Relaxed crystal structures

Ni3AlSn (P63/mmc), relaxed in r2SCAN:
{"group": "P6_3/mmc", "cell": {"a": 3.982, "c": 10.069}, "sites": [["Ni", "2b", 0, 0, 0.25], ["Ni", "4f", "1/3", "2/3", 0.6288], ["Al", "2c", "1/3", "2/3", 0.25], ["Sn", "2a", 0, 0, 0]]}

Ni3AlSn (Pnma), relaxed in r2SCAN:
{"group": "Pnma", "cell": {"a": 6.804, "b": 5.079, "c": 7.917}, "sites": [["Ni", "8d", 0.2461, 0.0073, 0.1152], ["Ni", "4c", 0.9018, 0.25, 0.134], ["Al", "4c", 0.5589, 0.25, 0.0945], ["Sn", "4c", 0.5945, 0.25, 0.6471]]}

Ni3AlSn (R-3m), relaxed in r2SCAN:
{"group": "R-3m", "cell": {"a": 4.164, "c": 25.634}, "sites": [["Ni", "3a", 0, 0, 0], ["Ni", "6c", 0, 0, 0.1031], ["Al", "6c", 0, 0, 0.1969], ["Ni", "6c", 0, 0, 0.2941], ["Sn", "6c", 0, 0, 0.395], ["Ni", "3b", 0, 0, 0.5]]}

Ni3AlSn (P-3m1), relaxed in r2SCAN:
{"group": "P-3m1", "cell": {"a": 3.975, "c": 9.919}, "sites": [["Ni", "1a", 0, 0, 0], ["Al", "2d", "1/3", "2/3", 0.1438], ["Ni", "2d", "2/3", "1/3", 0.1024], ["Ni", "2c", 0, 0, 0.2421], ["Sn", "2d", "2/3", "1/3", 0.3711], ["Ni", "1b", 0, 0, 0.5]]}

Ni3AlSn (P-3m1), relaxed in r2SCAN:
{"group": "P-3m1", "cell": {"a": 3.97, "c": 79.388}, "sites": [["Ni", "1a", 0, 0, 0], ["Ni", "2c", 0, 0, 0.0309], ["Ni", "2c", 0, 0, 0.0619], ["Ni", "2c", 0, 0, 0.0928], ["Ni", "2c", 0, 0, 0.1238], ["Ni", "2c", 0, 0, 0.1548], ["Ni", "2c", 0, 0, 0.1857], ["Ni", "2c", 0, 0, 0.2166], ["Ni", "2c", 0, 0, 0.2468], ["Ni", "2c", 0, 0, 0.2789], ["Ni", "2c", 0, 0, 0.3106], ["Ni", "2c", 0, 0, 0.3421], ["Ni", "2c", 0, 0, 0.3737], ["Ni", "2c", 0, 0, 0.4053], ["Ni", "2c", 0, 0, 0.4368], ["Ni", "2c", 0, 0, 0.4684], ["Ni", "1b", 0, 0, 0.5], ["Al", "2d", "1/3", "2/3", 0.0118], ["Al", "2d", "1/3", "2/3", 0.0737], ["Al", "2d", "1/3", "2/3", 0.1356], ["Al", "2d", "1/3", "2/3", 0.1977], ["Ni", "2d", "2/3", "1/3", 0.0195], ["Ni", "2d", "2/3", "1/3", 0.0814], ["Ni", "2d", "2/3", "1/3", 0.1432], ["Ni", "2d", "2/3", "1/3", 0.2048], ["Ni", "2d", "1/3", "2/3", 0.0424], ["Ni", "2d", "1/3", "2/3", 0.1043], ["Ni", "2d", "1/3", "2/3", 0.1663], ["Ni", "2d", "1/3", "2/3", 0.2288], ["Al", "2d", "2/3", "1/3", 0.0501], ["Al", "2d", "2/3", "1/3", 0.112], ["Al", "2d", "2/3", "1/3", 0.1738], ["Al", "2d", "2/3", "1/3", 0.2352], ["Sn", "2d", "1/3", "2/3", 0.2629], ["Sn", "2d", "2/3", "1/3", 0.2949], ["Sn", "2d", "1/3", "2/3", 0.3264], ["Sn", "2d", "2/3", "1/3", 0.3579], ["Sn", "2d", "1/3", "2/3", 0.3895], ["Sn", "2d", "2/3", "1/3", 0.421], ["Sn", "2d", "1/3", "2/3", 0.4526], ["Sn", "2d", "2/3", "1/3", 0.4842]]}

Ni3AlSn (P21/c), relaxed in r2SCAN:
{"group": "P2_1/a", "cell": {"a": 7.015, "b": 8.065, "c": 18.734, "beta": 97.16}, "sites": [["Ni", "4e", 0.7645, 0.1235, 0.0021], ["Sn", "4e", 0.4643, 0.0951, 0.0711], ["Sn", "4e", 0.4257, 0.6419, 0.0666], ["Ni", "4e", 0.1157, 0.1261, 0.0733], ["Ni", "4e", 0.8087, 0.1255, 0.1386], ["Ni", "4e", 0.7868, 0.6254, 0.1399], ["Sn", "4e", 0.634, 0.8978, 0.2135], ["Sn", "4e", 0.6691, 0.3597, 0.2144], ["Ni", "4e", 0.9802, 0.8777, 0.2033], ["Ni", "4e", 0.8509, 0.1206, 0.2825], ["Ni", "4e", 0.8338, 0.6294, 0.282], ["Al", "4e", 0.525, 0.1234, 0.3247], ["Al", "4e", 0.5235, 0.6278, 0.3299], ["Ni", "4e", 0.2064, 0.1284, 0.3612], ["Ni", "4e", 0.2016, 0.6225, 0.3681], ["Al", "4e", 0.8927, 0.1258, 0.4155], ["Al", "4e", 0.8831, 0.6214, 0.4174], ["Ni", "4e", 0.5716, 0.1247, 0.453], ["Ni", "4e", 0.5639, 0.6298, 0.4567], ["Ni", "4e", 0.2509, 0.123, 0.4971]]}

Ni3AlSn (P2/m), relaxed in r2SCAN:
{"group": "P2/m", "cell": {"a": 57.849, "b": 3.74, "c": 4.982, "beta": 90.01}, "sites": [["Ni", "1a", 0, 0, 0], ["Ni", "1c", 0, 0, 0.5], ["Al", "2n", 0.0191, 0.5, 0.2493], ["Ni", "2n", 0.023, 0.5, 0.7588], ["Al", "2m", 0.0426, 0, 0.5625], ["Ni", "2m", 0.0422, 0, 0.0642], ["Al", "2n", 0.0652, 0.5, 0.8791], ["Ni", "2n", 0.0619, 0.5, 0.3672], ["Ni", "2m", 0.0846, 0, 0.1326], ["Ni", "2m", 0.0842, 0, 0.6307], ["Al", "2n", 0.1057, 0.5, 0.3807], ["Ni", "2n", 0.1058, 0.5, 0.8784], ["Ni", "2m", 0.1267, 0, 0.1325], ["Ni", "2m", 0.1272, 0, 0.6316], ["Al", "2n", 0.1465, 0.5, 0.8785], ["Ni", "2n", 0.1492, 0.5, 0.3669], ["Al", "2m", 0.1689, 0, 0.5626], ["Ni", "2m", 0.1691, 0, 0.0625], ["Al", "2n", 0.1917, 0.5, 0.2478], ["Ni", "2n", 0.1889, 0.5, 0.7585], ["Ni", "2m", 0.2113, 0, -0.0064], ["Ni", "2m", 0.2106, 0, 0.4979], ["Al", "2n", 0.2329, 0.5, 0.7494], ["Ni", "2n", 0.2322, 0.5, 0.251], ["Ni", "2m", 0.2531, 0, 0.0008], ["Ni", "2m", 0.2529, 0, 0.4995], ["Sn", "2n", 0.2765, 0.5, 0.2503], ["Sn", "2m", 0.2923, 0, 0.7497], ["Ni", "2n", 0.3154, 0.5, -0.0024], ["Ni", "2n", 0.3154, 0.5, 0.502], ["Sn", "2m", 0.3373, 0, 0.2496], ["Sn", "2n", 0.3551, 0.5, 0.7496], ["Ni", "2m", 0.3769, 0, 0.0005], ["Ni", "2m", 0.3769, 0, 0.4989], ["Sn", "2n", 0.3989, 0.5, 0.2498], ["Sn", "2m", 0.4164, 0, 0.7497], ["Ni", "2n", 0.4384, 0.5, -0.0005], ["Ni", "2n", 0.4384, 0.5, 0.5001], ["Sn", "2m", 0.4605, 0, 0.2498], ["Sn", "2n", 0.478, 0.5, 0.7498], ["Ni", "1d", 0.5, 0, 0], ["Ni", "1g", 0.5, 0, 0.5]]}

Ni3AlSn (Pm), relaxed in r2SCAN:
{"group": "Pm", "cell": {"a": 14.607, "b": 3.743, "c": 4.971, "beta": 97.11}, "sites": [["Ni", "1a", 0, 0, 0], ["Ni", "1a", 0.003, 0, 0.5074], ["Al", "1b", 0.0699, 0.5, 0.2833], ["Ni", "1b", 0.0916, 0.5, 0.8019], ["Al", "1a", 0.1687, 0, 0.6349], ["Ni", "1a", 0.1666, 0, 0.139], ["Al", "1b", 0.2581, 0.5, 0.9835], ["Ni", "1b", 0.2456, 0.5, 0.4673], ["Ni", "1a", 0.3355, 0, 0.2647], ["Ni", "1a", 0.3344, 0, 0.7599], ["Al", "1b", 0.4219, 0.5, 0.5412], ["Ni", "1b", 0.42, 0.5, 0.0392], ["Ni", "1a", 0.5023, 0, 0.3197], ["Ni", "1a", 0.5026, 0, 0.8207], ["Sn", "1b", 0.5967, 0.5, 0.1055], ["Sn", "1a", 0.6599, 0, 0.6278], ["Ni", "1b", 0.7524, 0.5, 0.4121], ["Ni", "1b", 0.7521, 0.5, 0.9109], ["Sn", "1a", 0.8434, 0, 0.1954], ["Sn", "1b", 0.9082, 0.5, 0.7171]]}

Ni3AlSn (P2/m), relaxed in r2SCAN:
{"group": "P2/m", "cell": {"a": 41.223, "b": 3.864, "c": 5.012, "beta": 92.5}, "sites": [["Ni", "1a", 0, 0, 0], ["Ni", "1c", 0, 0, 0.5], ["Al", "2n", 0.0261, 0.5, 0.2656], ["Ni", "2n", 0.0326, 0.5, 0.7782], ["Al", "2m", 0.0585, 0, 0.6022], ["Ni", "2m", 0.0584, 0, 0.1027], ["Al", "2n", 0.0908, 0.5, 0.939], ["Ni", "2n", 0.0846, 0.5, 0.4266], ["Ni", "2m", 0.117, 0, 0.2036], ["Ni", "2m", 0.1171, 0, 0.7032], ["Al", "2n", 0.1435, 0.5, 0.4701], ["Ni", "2n", 0.1493, 0.5, -0.0189], ["Al", "2m", 0.1757, 0, 0.8057], ["Ni", "2m", 0.1756, 0, 0.3083], ["Al", "2n", 0.2063, 0.5, 0.1437], ["Ni", "2n", 0.2026, 0.5, 0.6313], ["Ni", "2m", 0.2346, 0, 0.4078], ["Ni", "2m", 0.2334, 0, 0.9094], ["Sn", "2n", 0.2675, 0.5, 0.6678], ["Ni", "2n", 0.2629, 0.5, 0.1641], ["Sn", "2m", 0.2999, 0, 0.1807], ["Ni", "2n", 0.3245, 0.5, 0.4419], ["Ni", "2n", 0.3244, 0.5, 0.9349], ["Sn", "2m", 0.354, 0, 0.6989], ["Sn", "2n", 0.3803, 0.5, 0.2073], ["Ni", "2m", 0.4098, 0, 0.4665], ["Ni", "2m", 0.4098, 0, 0.9696], ["Sn", "2n", 0.4354, 0.5, 0.7274], ["Sn", "2m", 0.4652, 0, 0.2372], ["Ni", "2m", 0.4732, 0, 0.7397], ["Ni", "1e", 0.5, 0.5, 0], ["Ni", "1h", 0.5, 0.5, 0.5]]}

Ni3AlSn (P4/nmm), relaxed in r2SCAN:
{"group": "P4/nmm", "origin": 2, "cell": {"a": 3.839, "c": 9.029}, "sites": [["Al", "2c", 0.25, 0.25, 0.9958], ["Ni", "4f", 0.75, 0.25, 0.1668], ["Sn", "2c", 0.25, 0.25, 0.3754], ["Ni", "2c", 0.25, 0.25, 0.6568]]}

Ni3AlSn (C2/m), relaxed in r2SCAN:
{"group": "C2/m", "cell": {"a": 98.993, "b": 3.8, "c": 4.991, "beta": 92.63}, "sites": [["Ni", "2a", 0, 0, 0], ["Ni", "2c", 0, 0, 0.5], ["Al", "4i", 0.5109, 0, 0.2594], ["Ni", "4i", 0.5137, 0, 0.7718], ["Al", "4i", 0.0246, 0, 0.5893], ["Ni", "4i", 0.0246, 0, 0.0895], ["Al", "4i", 0.5383, 0, 0.9195], ["Ni", "4i", 0.5356, 0, 0.4072], ["Ni", "4i", 0.0492, 0, 0.1786], ["Ni", "4i", 0.0492, 0, 0.6788], ["Al", "4i", 0.5602, 0, 0.4377], ["Ni", "4i", 0.5628, 0, 0.9498], ["Al", "4i", 0.0739, 0, 0.7676], ["Ni", "4i", 0.0738, 0, 0.2683], ["Al", "4i", 0.5874, 0, 0.1001], ["Ni", "4i", 0.5848, 0, 0.5855], ["Ni", "4i", 0.0984, 0, 0.3647], ["Ni", "4i", 0.0981, 0, 0.8648], ["Al", "4i", 0.6098, 0, 0.6233], ["Ni", "4i", 0.6112, 0, 0.1232], ["Ni", "4i", 0.123, 0, 0.3843], ["Ni", "4i", 0.1229, 0, 0.8826], ["Sn", "4i", 0.6374, 0, 0.1457], ["Ni", "4i", 0.634, 0, 0.6426], ["Sn", "4i", 0.15, 0, 0.6591], ["Ni", "4i", 0.6609, 0, 0.4157], ["Ni", "4i", 0.661, 0, 0.9215], ["Sn", "4i", 0.1735, 0, 0.1808], ["Sn", "4i", 0.6842, 0, 0.6894], ["Ni", "4i", 0.1966, 0, 0.45], ["Ni", "4i", 0.1966, 0, 0.9522], ["Sn", "4i", 0.7092, 0, 0.2123], ["Sn", "4i", 0.2197, 0, 0.7226], ["Ni", "4i", 0.7322, 0, 0.4846], ["Ni", "4i", 0.7322, 0, 0.983], ["Sn", "4i", 0.2446, 0, 0.2454]]}

Ni3AlSn (Cmc21), relaxed in r2SCAN:
{"group": "Cmc2_1", "cell": {"a": 4.046, "b": 52.763, "c": 5.015}, "sites": [["Ni", "4a", 0, 0.0001, 0], ["Ni", "4a", 0, 0.0445, 0.2496], ["Ni", "4a", 0, 0.1338, 0.5046], ["Ni", "4a", 0, 0.1347, 0.9974], ["Ni", "4a", 0, 0.1772, 0.3229], ["Ni", "4a", 0, 0.2204, 0.5958], ["Ni", "4a", 0, 0.2206, 0.1009], ["Ni", "4a", 0, 0.2626, 0.8344], ["Ni", "4a", 0, 0.3052, 0.5318], ["Ni", "4a", 0, 0.3445, 0.2256], ["Ni", "4a", 0, 0.4334, 0.5085], ["Ni", "4a", 0, 0.4336, 0.992], ["Al", "4a", 0, 0.1781, 0.8285], ["Al", "4a", 0, 0.2622, 0.3435], ["Al", "4a", 0, 0.3039, 0.0114], ["Al", "4a", 0, 0.3503, 0.7292], ["Sn", "4a", 0, 0.0455, 0.7498], ["Sn", "4a", 0, 0.0922, 0.2498], ["Sn", "4a", 0, 0.3919, 0.2488], ["Sn", "4a", 0, 0.4822, 0.7503]]}
